Relaxed structures from a DFT study of these cases:
- MoOF4 adsorbed on a full inhibitor layer of bis(dimethylamino)dimethylsilane (bound by SiMe2(NMe2)2 + H* → SiC4H12N* + C2H7N; 2.1 per nm²) on amorphous SiO2 with 4.1 OH per nm²
- the reaction O-H* + MoOF4 → O-MoOF3* + HF at a full inhibitor layer of bis(dimethylamino)dimethylsilane (bound by SiMe2(NMe2)2 + H* → SiC4H12N* + C2H7N; 2.1 per nm²) on amorphous SiO2 with 4.1 OH per nm²
- the reaction MoOF4 → MoOF3* + F* at a full inhibitor layer of bis(dimethylamino)dimethylsilane (bound by SiMe2(NMe2)2 + H* → SiC4H12N* + C2H7N; 2.1 per nm²) on amorphous SiO2 with 4.1 OH per nm²
- the reaction O-[C4H12NSi]* + MoOF4 → O-MoOF3* + [C4H12NSi]F at a full inhibitor layer of bis(dimethylamino)dimethylsilane (bound by SiMe2(NMe2)2 + H* → SiC4H12N* + C2H7N; 2.1 per nm²) on amorphous SiO2 with 4.1 OH per nm²
- the reaction O-H* + MoOF4 → O-MoOF3* + HF at a full inhibitor layer of bis(dimethylamino)dimethylsilane (bound by SiMe2(NMe2)2 + H* → SiC4H12N* + C2H7N; 2.1 per nm²), less one molecule per cell, on amorphous SiO2 with 4.1 OH per nm²
- the reaction O-[C4H12NSi]* + MoOF4 → O-MoOF3* + [C4H12NSi]F at a full inhibitor layer of bis(dimethylamino)dimethylsilane (bound by SiMe2(NMe2)2 + H* → SiC4H12N* + C2H7N; 2.1 per nm²), less one molecule per cell, on amorphous SiO2 with 4.1 OH per nm²
- the reaction MoOF4 → MoOF3* + F* at a full inhibitor layer of bis(dimethylamino)dimethylsilane (bound by SiMe2(NMe2)2 + H* → SiC4H12N* + C2H7N; 2.1 per nm²), less one molecule per cell, on amorphous SiO2 with 4.1 OH per nm²

They can include metastable forms and reference structures, such as a clean host or a free molecule. Learned potentials proposed many of the starting structures, and made any amorphous part.

A slab (C12H45N3O60Si32), relaxed in r2SCAN+rVV10 with the first 34 atoms held:
152
Lattice="12.0481 0 0 -0.1842 12.0409 0 0 0 27.5" pbc="T T F"
H 6.495 8.504 6
H 1.397 2.37 6.221
H 5.891 4.253 6.189
H 11.44 11.547 6.235
O 0.269 11.591 6.618
O 0.771 2.226 6.933
O 8.161 3.645 7.092
H 10.633 4.226 7.212
Si 6.606 3.958 7.436
Si 6.571 8.685 7.449
Si 0.771 0.764 7.654
O 7.192 10.182 7.743
H 2.94 4.14 7.884
Si 9.444 3.98 8.027
O 5.941 2.668 8.148
O 7.549 7.546 8.092
O 5.076 8.57 8.086
O 2.237 0.405 8.21
O 6.488 5.182 8.481
O 9.145 0.083 8.704
O 11.695 0.874 8.784
O 9.067 5.368 8.81
O 3.884 10.753 8.875
O 9.703 2.679 8.951
Si 7.654 6.183 8.968
Si 7.948 10.878 9
Si 3.326 0.06 9.347
Si 10.2 1.178 9.301
Si 4.285 9.267 9.312
O 8.806 9.659 9.647
O 2.968 8.441 9.835
O 6.863 11.426 10.101
O 5.329 9.28 10.562
O 2.308 11.819 10.685
Si 3.004 4.3 9.329
O 3.005 5.895 9.472
O 4.472 1.164 9.661
Si 5.359 2.519 9.665
O 4.37 3.744 9.989
O 1.785 3.605 10.143
O 7.307 6.468 10.515
Si 2.846 7.025 10.584
O 6.529 2.64 10.793
O 10.36 1.112 10.901
Si 9.19 9.488 11.22
O 1.414 6.786 11.314
O 10.665 10.039 11.497
O 11.738 3.284 11.589
O 4.135 7.04 11.585
Si 1.306 3.317 11.667
O 9.012 7.976 11.733
Si 7.099 11.501 11.707
O 9.041 3.18 11.792
Si 10.455 2.365 11.936
Si 4.98 8.402 11.919
O 7.974 0.869 11.996
Si 7.605 2.437 11.991
Si 7.678 7.079 11.957
Si 2.012 0.294 12.132
O 8.155 10.356 12.114
O 1.982 1.926 12.19
O 0.326 11.83 12.357
O 6.412 7.951 12.523
O 1.746 4.562 12.645
O 5.865 11.368 12.748
Si 1.2 6.098 12.778
Si 11.444 10.601 12.794
O 4.006 9.262 12.876
O 8.009 5.931 13.02
O 0.298 9.346 13.27
O 2.76 11.624 13.255
O 10.734 1.792 13.41
O 11.753 6.066 13.408
O 7.052 2.724 13.488
H 4.805 5.799 13.632
O 1.968 7.167 13.753
O 10.417 11.211 13.914
Si 3.366 10.288 13.957
H 5.177 4.148 14.112
Si 1.16 8.477 14.336
H 7.92 10.274 14.405
Si 5.936 11.313 14.403
Si 10.277 0.683 14.485
C 4.782 5.1 14.47
Si 8.533 5.779 14.548
O 8.697 0.902 14.718
O 9.203 4.325 14.732
H 3.731 4.96 14.735
Si 7.375 1.837 14.841
H 2.653 1.946 14.766
H 0.91 2.258 14.834
Si 11.295 6.504 14.93
O 9.717 6.862 14.85
O 2.283 9.499 14.88
O 7.106 10.329 14.916
O 6.165 0.776 14.993
O 4.543 10.722 14.956
C 1.803 2.108 15.439
H 8.808 3.781 15.439
O 0.076 7.859 15.365
O 7.314 6.067 15.562
H 5.087 8.135 15.834
O 11.037 0.935 15.869
Si 5.734 5.771 15.905
H 1.993 3.046 15.982
O 11.671 5.373 16.001
O 7.536 2.773 16.13
H 11.532 10.166 16.146
N 1.644 0.961 16.314
H 4.327 3.241 16.364
H 3.712 0.612 16.46
H 6.855 3.474 16.471
C 5.008 7.336 16.576
H 3.95 7.216 16.822
Si 0.133 0.418 16.932
C -0.089 10.609 17.045
C 2.83 0.683 17.104
N 5.84 4.494 17.123
H 0.907 10.184 17.174
H 10.17 3.136 17.31
C 4.72 3.577 17.323
H 5.533 7.68 17.47
H 10.14 8.251 17.468
H 9.132 4.521 17.595
Si 11.5 5.195 17.647
H 2.547 11.77 17.627
H 9.203 6.792 17.761
H 3.024 1.46 17.86
H 5.069 2.693 17.866
H 1.272 3.544 17.86
H 3.904 4.029 17.899
C 10.066 4.048 17.901
H 11.346 10.285 17.888
H 1.89 5.189 17.961
C 9.977 7.435 18.182
C 1.073 4.534 18.272
H 7.212 5.627 18.254
H 0.597 8.222 18.254
C 6.421 4.893 18.407
N 11.19 6.68 18.447
C 11.769 1.068 18.631
H 11.84 2.148 18.729
H 10.756 0.769 18.913
H 6.856 4.023 18.908
H 9.962 3.768 18.951
C 0.202 7.511 18.989
H 5.666 5.332 19.071
H 9.586 7.872 19.11
H 0.405 0.621 19.358
H 1.092 4.454 19.361
H 1.026 6.899 19.352
H 11.871 8.09 19.839

A slab (C12F4H45MoN3O61Si32), relaxed in r2SCAN+rVV10 with the first 34 atoms held:
158
Lattice="12.0481 0 0 -0.1842 12.0409 0 0 0 30" pbc="T T F"
H 6.495 8.504 6
H 1.397 2.37 6.221
H 5.891 4.253 6.189
H 11.44 11.547 6.235
O 0.269 11.591 6.618
O 0.771 2.226 6.933
O 8.161 3.645 7.092
H 10.633 4.226 7.212
Si 6.606 3.958 7.436
Si 6.571 8.685 7.449
Si 0.771 0.764 7.654
O 7.192 10.182 7.744
H 2.94 4.14 7.884
Si 9.444 3.98 8.027
O 5.941 2.668 8.148
O 7.549 7.546 8.092
O 5.076 8.57 8.086
O 2.237 0.405 8.21
O 6.488 5.182 8.481
O 9.145 0.083 8.704
O 11.695 0.874 8.784
O 9.067 5.368 8.81
O 3.884 10.753 8.875
O 9.703 2.679 8.951
Si 7.654 6.183 8.968
Si 7.948 10.878 9.001
Si 3.326 0.06 9.346
Si 10.2 1.178 9.301
Si 4.285 9.267 9.312
O 8.806 9.659 9.647
O 2.968 8.441 9.835
O 6.863 11.426 10.101
O 5.329 9.28 10.562
O 2.308 11.819 10.685
Si 3.001 4.299 9.331
O 2.996 5.894 9.479
O 4.472 1.165 9.663
Si 5.36 2.52 9.666
O 4.37 3.746 9.988
O 1.785 3.601 10.147
O 7.315 6.462 10.52
Si 2.839 7.027 10.587
O 6.53 2.651 10.795
O 10.362 1.107 10.899
Si 9.18 9.496 11.224
O 1.407 6.791 11.321
O 10.659 10.044 11.486
O 11.744 3.271 11.603
O 4.127 7.043 11.591
Si 1.311 3.313 11.673
O 9.018 7.979 11.735
Si 7.103 11.51 11.708
O 9.055 3.185 11.78
Si 10.458 2.352 11.942
Si 4.987 8.397 11.919
O 7.979 0.879 11.986
Si 7.618 2.446 11.983
Si 7.691 7.077 11.958
Si 2.003 0.299 12.125
O 8.133 10.351 12.106
O 1.998 1.93 12.201
O 0.312 11.85 12.328
O 6.413 7.931 12.526
O 1.746 4.564 12.647
O 5.847 11.421 12.74
Si 1.194 6.094 12.781
Si 11.449 10.608 12.774
O 4.032 9.265 12.892
O 8.054 5.933 13.021
O 0.343 9.364 13.215
O 2.738 11.611 13.246
O 10.717 1.77 13.412
O 11.744 6.053 13.421
O 7.088 2.749 13.488
H 4.785 5.781 13.666
O 1.954 7.163 13.762
O 10.444 11.188 13.914
Si 3.357 10.289 13.952
H 5.194 4.118 14.078
Si 1.156 8.493 14.311
Si 5.871 11.423 14.383
Si 10.268 0.647 14.486
C 4.788 5.05 14.478
Si 8.543 5.731 14.548
O 8.683 0.871 14.693
O 9.28 4.315 14.727
Si 7.416 1.863 14.842
H 3.744 4.879 14.755
F 7.063 10.511 14.845
H 2.68 1.634 14.9
H 0.963 2.082 14.879
Si 11.335 6.5 14.95
O 9.729 6.834 14.914
O 2.287 9.493 14.88
O 4.517 10.78 14.949
O 6.147 0.858 15.003
O 0.037 7.908 15.32
H 8.888 3.755 15.43
C 1.832 1.946 15.523
O 7.321 6.012 15.551
H 9.222 8.127 15.69
O 11.036 0.917 15.855
H 2.084 2.93 15.945
Si 5.745 5.695 15.922
H 5.079 8.065 15.926
O 11.772 5.409 16.033
O 7.632 2.796 16.123
O 8.722 8.882 16.11
H 4.452 3.084 16.296
H 11.309 10.138 16.298
N 1.562 0.949 16.537
H 6.93 3.479 16.501
C 5.003 7.232 16.63
H 3.587 0.428 16.787
H 3.942 7.081 16.847
Si 0.009 0.383 17.026
H 0.861 10.167 17.019
N 5.877 4.405 17.121
C -0.151 10.561 17.115
C 4.798 3.427 17.27
F 8.967 11.23 17.32
C 2.7 0.661 17.387
H 1.609 7.161 17.364
H 9.79 3.653 17.557
H 5.495 7.542 17.553
H 0.982 3.152 17.748
Si 11.661 5.248 17.685
Mo 8.294 9.542 17.733
O 6.662 9.869 17.744
H 5.172 2.556 17.815
H 3.945 3.832 17.825
H 9.219 5.31 17.803
H 1.96 4.616 17.883
H 2.313 11.834 18.021
H 2.95 1.502 18.052
C 9.983 4.585 18.095
H 11.476 10.193 18.054
C 1.021 4.148 18.187
H 7.115 5.623 18.327
C 1.153 7.371 18.334
C 6.389 4.818 18.435
N 11.861 6.807 18.4
F 8.28 7.77 18.38
H 1.114 8.457 18.449
H 11.217 2.096 18.638
C 11.473 1.038 18.667
H 6.88 3.973 18.926
H 10.591 0.482 18.991
H 5.577 5.172 19.081
H 1.816 6.974 19.121
H 9.863 4.383 19.161
H 1.044 4.037 19.275
H 0.2 0.904 19.428
F 9.018 9.875 19.421
C 11.199 7.154 19.648
H 10.179 6.777 19.662
H 11.145 8.242 19.755
H 11.733 6.765 20.53

A slab (C12F4H45MoN3O61Si32), relaxed in r2SCAN+rVV10 with the first 34 atoms held:
158
Lattice="12.0481 0 0 -0.1842 12.0409 0 0 0 30" pbc="T T F"
H 6.495 8.504 6
H 1.397 2.37 6.221
H 5.891 4.253 6.189
H 11.44 11.547 6.235
O 0.269 11.591 6.618
O 0.771 2.226 6.933
O 8.161 3.645 7.092
H 10.633 4.226 7.212
Si 6.606 3.958 7.436
Si 6.571 8.685 7.449
Si 0.771 0.764 7.654
O 7.192 10.182 7.744
H 2.94 4.14 7.884
Si 9.444 3.98 8.027
O 5.941 2.668 8.148
O 7.549 7.546 8.092
O 5.076 8.57 8.086
O 2.237 0.405 8.21
O 6.488 5.182 8.481
O 9.145 0.083 8.704
O 11.695 0.874 8.784
O 9.067 5.368 8.81
O 3.884 10.753 8.875
O 9.703 2.679 8.951
Si 7.654 6.183 8.968
Si 7.948 10.878 9.001
Si 3.326 0.06 9.346
Si 10.2 1.178 9.301
Si 4.285 9.267 9.312
O 8.806 9.659 9.647
O 2.968 8.441 9.835
O 6.863 11.426 10.101
O 5.329 9.28 10.562
O 2.308 11.819 10.685
Si 3 4.3 9.331
O 2.997 5.895 9.481
O 4.472 1.165 9.663
Si 5.359 2.521 9.665
O 4.368 3.746 9.987
O 1.784 3.604 10.148
O 7.314 6.463 10.519
Si 2.84 7.028 10.589
O 6.528 2.655 10.794
O 10.362 1.108 10.899
Si 9.183 9.496 11.223
O 1.408 6.791 11.323
O 10.663 10.042 11.483
O 11.743 3.274 11.602
O 4.127 7.045 11.594
Si 1.311 3.315 11.674
O 9.019 7.98 11.734
Si 7.105 11.512 11.708
O 9.054 3.188 11.777
Si 10.457 2.355 11.94
Si 4.988 8.398 11.92
O 7.977 0.883 11.983
Si 7.617 2.45 11.98
Si 7.692 7.078 11.957
Si 2.004 0.301 12.125
O 8.139 10.355 12.106
O 1.998 1.931 12.201
O 0.313 11.852 12.328
O 6.415 7.931 12.528
O 1.746 4.565 12.649
O 5.856 11.417 12.747
Si 1.195 6.095 12.784
Si 11.45 10.609 12.772
O 4.035 9.268 12.892
O 8.057 5.931 13.017
O 0.346 9.366 13.214
O 2.74 11.615 13.247
O 10.716 1.77 13.408
O 11.747 6.053 13.427
O 7.088 2.755 13.485
H 4.798 5.783 13.668
O 1.956 7.165 13.764
O 10.442 11.187 13.911
Si 3.36 10.293 13.953
H 5.174 4.118 14.097
Si 1.159 8.497 14.311
Si 5.876 11.425 14.39
Si 10.264 0.646 14.479
C 4.787 5.061 14.487
Si 8.554 5.722 14.54
O 8.679 0.873 14.683
O 9.302 4.309 14.707
Si 7.415 1.867 14.837
H 3.74 4.913 14.765
H 2.659 1.683 14.915
H 0.942 2.133 14.901
O 9.728 6.835 14.916
O 2.29 9.496 14.88
F 7.065 10.515 14.866
O 6.147 0.863 15.004
Si 11.335 6.507 14.953
O 4.519 10.782 14.951
O 0.037 7.915 15.319
H 8.923 3.751 15.417
C 1.813 1.992 15.541
O 7.337 5.982 15.552
H 9.155 8.076 15.747
O 11.03 0.923 15.847
Si 5.756 5.697 15.926
H 5.194 8.092 15.923
H 2.066 2.973 15.968
O 11.769 5.421 16.043
O 7.639 2.799 16.12
O 8.599 8.773 16.195
H 4.443 3.099 16.297
H 11.323 10.149 16.308
H 6.94 3.475 16.498
N 1.544 0.991 16.552
C 5.054 7.261 16.62
H 3.569 0.468 16.807
H 3.981 7.159 16.801
Si -0.003 0.402 17.027
H 0.889 10.205 16.997
N 5.87 4.412 17.129
C -0.128 10.58 17.114
F 8.982 11.187 17.214
C 4.79 3.436 17.273
H 1.657 7.124 17.323
C 2.679 0.7 17.404
H 9.737 3.753 17.602
H 5.529 7.546 17.561
Si 11.662 5.284 17.698
H 5.161 2.56 17.814
H 0.927 3.151 17.772
H 3.938 3.84 17.831
H 9.222 5.429 17.832
Mo 8.276 9.559 17.785
O 6.657 9.939 17.839
H 1.942 4.587 17.932
H 2.286 11.871 18.033
H 2.927 1.536 18.074
C 9.965 4.683 18.126
H 11.522 10.203 18.06
C 0.984 4.145 18.216
H 7.108 5.624 18.341
C 1.217 7.378 18.289
C 6.381 4.82 18.444
N 11.914 6.847 18.388
H 1.204 8.468 18.366
H 11.122 2.094 18.611
F 8.242 7.848 18.576
C 11.423 1.048 18.657
H 6.871 3.974 18.933
H 10.561 0.459 18.979
H 5.569 5.172 19.091
H 1.878 6.993 19.082
H 9.846 4.499 19.196
H 0.984 4.029 19.303
H 0.145 0.958 19.429
F 9.094 10.006 19.401
C 11.281 7.23 19.64
H 10.255 6.871 19.681
H 11.248 8.321 19.727
H 11.824 6.85 20.52

A slab (C12F4H45MoN3O61Si32), relaxed in r2SCAN+rVV10 with the first 34 atoms held:
158
Lattice="12.0481 0 0 -0.1842 12.0409 0 0 0 30" pbc="T T F"
H 6.495 8.504 6
H 1.397 2.37 6.221
H 5.891 4.253 6.189
H 11.44 11.547 6.235
O 0.269 11.591 6.618
O 0.771 2.226 6.933
O 8.161 3.645 7.092
H 10.633 4.226 7.212
Si 6.606 3.958 7.436
Si 6.571 8.685 7.449
Si 0.771 0.764 7.654
O 7.192 10.182 7.744
H 2.94 4.14 7.884
Si 9.444 3.98 8.027
O 5.941 2.668 8.148
O 7.549 7.546 8.092
O 5.076 8.57 8.086
O 2.237 0.405 8.21
O 6.488 5.182 8.481
O 9.145 0.083 8.704
O 11.695 0.874 8.784
O 9.067 5.368 8.81
O 3.884 10.753 8.875
O 9.703 2.679 8.951
Si 7.654 6.183 8.968
Si 7.948 10.878 9.001
Si 3.326 0.06 9.346
Si 10.2 1.178 9.301
Si 4.285 9.267 9.312
O 8.806 9.659 9.647
O 2.968 8.441 9.835
O 6.863 11.426 10.101
O 5.329 9.28 10.562
O 2.308 11.819 10.685
Si 3.009 4.294 9.339
O 2.962 5.887 9.499
O 4.473 1.168 9.666
Si 5.372 2.518 9.67
O 4.391 3.754 9.99
O 1.81 3.563 10.157
O 7.302 6.465 10.514
Si 2.824 7.03 10.606
O 6.569 2.632 10.785
O 10.371 1.105 10.907
Si 9.222 9.482 11.204
O 1.406 6.779 11.374
O 10.71 10.01 11.452
O 11.772 3.271 11.63
O 4.135 7.038 11.58
Si 1.348 3.308 11.693
O 9.026 7.969 11.708
Si 7.11 11.478 11.702
O 9.089 3.149 11.899
Si 7.668 7.113 11.938
Si 4.969 8.405 11.915
O 7.977 0.848 12.027
Si 10.515 2.318 11.976
Si 7.618 2.414 12.009
Si 2.038 0.283 12.15
O 8.187 10.349 12.096
O 1.996 1.913 12.233
O 0.364 11.784 12.397
O 6.417 7.992 12.506
O 1.823 4.562 12.643
O 5.868 11.303 12.713
Si 11.432 10.575 12.787
Si 1.261 6.09 12.86
O 3.983 9.263 12.854
O 7.986 5.986 13.031
O 0.227 9.306 13.33
O 2.826 11.655 13.258
O 10.801 1.769 13.462
O 7.075 2.753 13.493
H 4.11 5.265 13.667
O 11.906 5.925 13.662
H 9.226 3.918 13.837
O 2.017 7.228 13.759
O 10.312 11.202 13.793
Si 3.402 10.302 13.954
H 5.662 4.543 14.089
H 5.452 6.3 14.128
C 4.969 5.347 14.335
H 7.953 10.207 14.264
H 3.538 3.225 14.428
Si 1.184 8.512 14.373
Si 5.981 11.266 14.369
Si 10.281 0.635 14.503
Si 8.641 5.9 14.503
O 9.186 4.382 14.684
O 9.835 6.974 14.716
O 8.745 1.039 14.792
O 7.19 10.314 14.843
O 6.208 0.73 14.912
Si 7.346 1.869 14.869
O 2.285 9.571 14.866
O 4.601 10.673 14.947
Si 11.352 6.546 15.099
C 3.389 2.828 15.431
H 2.366 2.439 15.475
O 0.193 7.867 15.473
H 4.076 1.985 15.572
O 7.546 6.279 15.641
O 11.101 0.613 15.877
H 10.125 9.485 15.987
Si 4.428 5.305 16.094
H 4.289 7.727 16.11
O 7.11 2.732 16.185
H 2.669 7.038 16.277
N 3.603 3.857 16.44
O 11.367 5.578 16.357
H 7.693 3.441 16.49
H 1.555 0.76 16.55
C 3.705 6.938 16.592
H 8.805 10.487 16.609
H 0.828 3.165 16.727
C 9.818 10.13 16.811
H 2.54 11.49 16.777
F 5.722 5.247 17.144
Si 10.963 11.546 17.127
H 11.238 2.707 17.154
N 0.542 10.988 17.186
C 1.63 11.949 17.178
C 0.078 3.221 17.519
F 8.314 4.683 17.478
Mo 7.651 6.458 17.506
F 6.454 7.867 17.497
H 1.768 9.336 17.588
H 3.752 7.111 17.667
O 9.093 7.253 17.7
H 9.753 9.511 17.708
C 3.658 3.305 17.789
H 4.489 2.595 17.885
Si 11.795 5 17.863
H 2.111 5.555 17.885
H 0.053 9.085 17.923
H 2.729 2.784 18.032
C 0.862 9.814 17.979
H 2.054 0.285 18.185
H 1.19 6.998 18.283
H 0.458 2.683 18.388
C 1.248 5.92 18.435
H 9.575 0.805 18.529
H 3.804 4.095 18.527
C 10.552 0.338 18.683
H 9.858 3.208 18.967
H 1.046 10.055 19.038
H 11.231 1.095 19.072
N 10.621 5.161 19.109
F 7.162 6.08 19.261
H 1.419 5.733 19.498
H 10.241 11.618 19.458
H 11.127 7.156 19.554
C 9.904 4.033 19.673
H 8.875 4.314 19.923
C 10.635 6.297 20.011
H 9.613 6.597 20.267
H 10.385 3.674 20.595
H 11.156 6.063 20.951

A slab (C8F3H33MoN2O61Si31), relaxed in r2SCAN+rVV10 with the first 34 atoms held:
139
Lattice="12.0481 0 0 -0.1842 12.0409 0 0 0 30" pbc="T T F"
H 6.495 8.504 6
H 1.397 2.37 6.221
H 5.891 4.253 6.189
H 11.44 11.547 6.235
O 0.269 11.591 6.618
O 0.771 2.226 6.933
O 8.161 3.645 7.092
H 10.633 4.226 7.212
Si 6.606 3.958 7.436
Si 6.571 8.685 7.449
Si 0.771 0.764 7.654
O 7.192 10.182 7.744
H 2.94 4.14 7.884
Si 9.444 3.98 8.027
O 5.941 2.668 8.148
O 7.549 7.546 8.092
O 5.076 8.57 8.086
O 2.237 0.405 8.21
O 6.488 5.182 8.481
O 9.145 0.083 8.704
O 11.695 0.874 8.784
O 9.067 5.368 8.81
O 3.884 10.753 8.875
O 9.703 2.679 8.951
Si 7.654 6.183 8.968
Si 7.948 10.878 9.001
Si 3.326 0.06 9.346
Si 10.2 1.178 9.301
Si 4.285 9.267 9.312
O 8.806 9.659 9.647
O 2.968 8.441 9.835
O 6.863 11.426 10.101
O 5.329 9.28 10.562
O 2.308 11.819 10.685
Si 3.026 4.303 9.335
O 3.037 5.898 9.469
O 4.476 1.16 9.661
Si 5.367 2.51 9.661
O 4.393 3.742 9.994
O 1.816 3.618 10.169
O 7.317 6.458 10.521
Si 2.854 7.025 10.583
O 6.576 2.614 10.757
O 10.339 1.074 10.902
Si 9.186 9.477 11.218
O 1.411 6.794 11.282
O 10.66 10.035 11.474
O 11.749 3.237 11.55
O 4.132 7.041 11.594
Si 1.317 3.326 11.686
O 9.012 7.967 11.742
Si 7.088 11.49 11.706
Si 10.5 2.306 11.938
O 9.081 3.15 11.854
Si 4.974 8.403 11.924
O 7.98 0.849 12.04
Si 7.615 2.415 11.978
Si 7.667 7.082 11.964
Si 2.001 0.302 12.133
O 8.132 10.332 12.108
O 1.992 1.937 12.219
O 0.294 11.871 12.326
O 6.414 7.966 12.52
O 1.658 4.594 12.664
O 5.837 11.383 12.721
Si 1.132 6.142 12.75
Si 11.412 10.64 12.771
O 4.008 9.277 12.87
O 7.982 5.942 13.047
O 11.647 6.195 13.297
O 0.285 9.422 13.284
O 2.72 11.61 13.261
O 10.77 1.804 13.44
O 7.056 2.779 13.45
H 9.336 3.838 13.661
O 1.885 7.197 13.743
O 10.309 11.247 13.818
Si 3.362 10.288 13.961
H 7.827 10.187 14.227
Si 1.116 8.523 14.348
Si 5.925 11.358 14.38
Si 10.276 0.687 14.505
Si 8.554 5.671 14.535
O 9.261 4.209 14.55
O 8.739 1.1 14.831
Si 7.345 1.925 14.817
O 6.179 0.828 14.947
F 5.161 4.445 14.868
Si 11.284 6.531 14.88
O 2.295 9.485 14.879
O 7.159 10.446 14.87
O 4.541 10.765 14.941
O 9.679 6.762 14.96
O -0.013 7.919 15.342
O 7.344 5.729 15.609
O 11.813 5.342 15.79
O 11.12 0.728 15.864
H 2.029 3.452 15.973
H 1.813 0.613 16.137
O 7.237 2.933 16.109
H 10.077 9.627 16.283
H 0.589 2.537 16.422
H 8.095 3.194 16.467
Mo 5.861 4.991 16.501
H 2.673 11.322 16.651
C 1.308 3.276 16.778
O 4.98 6.36 16.823
H 8.846 10.777 16.81
C 1.785 11.902 16.91
H 2.401 6.334 17.029
C 9.831 10.368 17.047
N 0.633 11.016 17.007
Si 11.109 11.71 17.145
H 10.333 3.162 17.175
F 4.763 3.683 17.233
Si 0.466 4.857 17.217
H 9.328 4.61 17.468
H 1.786 9.335 17.494
H 1.855 2.856 17.622
C 1.66 6.143 17.809
H 2.187 0.384 17.855
C 10.066 3.92 17.916
H 0.072 9.194 17.896
C 0.918 9.882 17.875
F 6.899 4.818 18.039
H 1.175 7.091 18.041
H 9.735 9.845 18.002
N 11.246 4.633 18.363
C 11.078 0.673 18.697
H 11.714 1.56 18.714
H 2.205 5.808 18.694
H 10.043 1.001 18.823
H 9.572 3.423 18.758
H 1.15 10.183 18.91
H 10.212 6.371 19.031
C 10.927 5.612 19.387
H 11.333 0.061 19.566
H 11.828 6.119 19.727
H 10.469 5.118 20.251

A slab (C8F4H34MoN2O61Si31), relaxed in r2SCAN+rVV10 with the first 34 atoms held:
141
Lattice="12.0481 0 0 -0.1842 12.0409 0 0 0 27.5" pbc="T T F"
H 6.495 8.504 6
H 1.397 2.37 6.221
H 5.891 4.253 6.189
H 11.44 11.547 6.235
O 0.269 11.591 6.618
O 0.771 2.226 6.933
O 8.161 3.645 7.092
H 10.633 4.226 7.212
Si 6.606 3.958 7.436
Si 6.571 8.685 7.449
Si 0.771 0.764 7.654
O 7.192 10.182 7.743
H 2.94 4.14 7.884
Si 9.444 3.98 8.027
O 5.941 2.668 8.148
O 7.549 7.546 8.092
O 5.076 8.57 8.086
O 2.237 0.405 8.21
O 6.488 5.182 8.481
O 9.145 0.083 8.704
O 11.695 0.874 8.784
O 9.067 5.368 8.81
O 3.884 10.753 8.875
O 9.703 2.679 8.951
Si 7.654 6.183 8.968
Si 7.948 10.878 9
Si 3.326 0.06 9.347
Si 10.2 1.178 9.301
Si 4.285 9.267 9.312
O 8.806 9.659 9.647
O 2.968 8.441 9.835
O 6.863 11.426 10.101
O 5.329 9.28 10.562
O 2.308 11.819 10.685
Si 3.026 4.296 9.33
O 3.039 5.892 9.456
O 4.474 1.161 9.661
Si 5.368 2.509 9.661
O 4.389 3.739 9.995
O 1.812 3.604 10.155
O 7.305 6.462 10.518
Si 2.861 7.019 10.566
O 6.564 2.624 10.764
O 10.339 1.079 10.904
O 1.407 6.781 11.248
Si 9.193 9.48 11.219
O 11.736 3.249 11.539
O 10.668 10.025 11.503
O 4.132 7.032 11.585
Si 1.304 3.307 11.666
O 9.015 7.96 11.724
Si 7.092 11.47 11.718
Si 10.487 2.312 11.94
O 9.061 3.147 11.862
Si 4.967 8.403 11.917
O 7.957 0.847 12.035
Si 7.592 2.407 11.994
Si 7.66 7.102 11.953
Si 2 0.28 12.139
O 8.149 10.334 12.096
O 1.968 1.921 12.22
O 0.313 11.818 12.35
O 6.403 7.974 12.516
O 1.677 4.578 12.643
Si 1.148 6.128 12.71
Si 11.394 10.623 12.821
O 5.861 11.331 12.759
O 3.978 9.262 12.852
O 7.95 5.967 13.046
O 11.666 6.146 13.27
O 2.731 11.606 13.269
O 10.779 1.835 13.443
O 0.213 9.36 13.352
O 7.025 2.779 13.462
H 9.264 3.853 13.561
O 1.9 7.172 13.713
O 10.329 11.292 13.852
Si 3.359 10.27 13.96
Si 1.118 8.479 14.363
Si 5.942 11.319 14.42
Si 10.284 0.734 14.539
O 9.267 4.219 14.458
Si 8.547 5.672 14.514
O 8.712 1.073 14.784
Si 7.329 1.927 14.847
Si 11.28 6.465 14.836
O 9.698 6.75 14.934
O 2.294 9.452 14.876
O 4.541 10.717 14.942
O 6.187 0.791 14.963
O 7.101 10.342 14.957
H 1.285 2.646 15.141
H 4.589 6.586 15.19
H 5.556 8.06 15.161
H 7.968 10.664 15.228
H 2.541 3.879 15.282
O 0.075 7.751 15.386
O 7.411 5.634 15.645
O 11.687 5.177 15.727
C 1.817 3.289 15.848
C 5.128 7.299 15.819
O 11.092 0.849 15.912
H 7.24 3.837 16.001
F 0.032 10.521 16.015
O 7.196 2.877 16.137
H 2.368 2.644 16.536
H 4.412 7.803 16.471
F 9.458 10.745 16.51
H 9.715 3.691 16.626
Si 0.612 4.367 16.724
H 7.969 8.486 16.74
Si 6.519 6.522 16.763
H 11.511 2.286 17.003
H 4.119 5.046 16.974
Mo 11.051 11.336 17.338
H 5.03 3.585 17.406
H 1.827 6.312 17.484
C 7.68 7.761 17.505
N 11.522 3.161 17.574
C 10.096 3.595 17.639
C 4.765 4.601 17.731
F 0.69 0.255 17.906
N 5.937 5.429 17.946
H 8.601 7.31 17.882
C 1.257 5.534 18
H 9.529 2.834 18.171
H 10.033 4.551 18.159
H 7.21 8.312 18.321
F 10.202 0.447 18.41
O 11.134 10.065 18.425
H 0.439 6.04 18.519
H 4.188 4.518 18.661
H 1.914 5.076 18.738
H 7.14 3.882 18.752
H 1.029 2.534 18.876
C -0.014 2.838 18.938
C 6.792 4.897 18.989
H 7.663 5.538 19.137
H 11.448 2.023 19.351
H 11.937 3.726 19.56
H 6.251 4.849 19.942
